Relaxed crystal structures

UCu5 (F-43m), relaxed in PBE:
{"group": "F-43m", "cell": {"a": 7.054}, "sites": [["U", "4a", 0, 0, 0], ["Cu", "4c", 0.25, 0.25, 0.25], ["Cu", "16e", 0.6234, 0.6234, 0.6234]]}
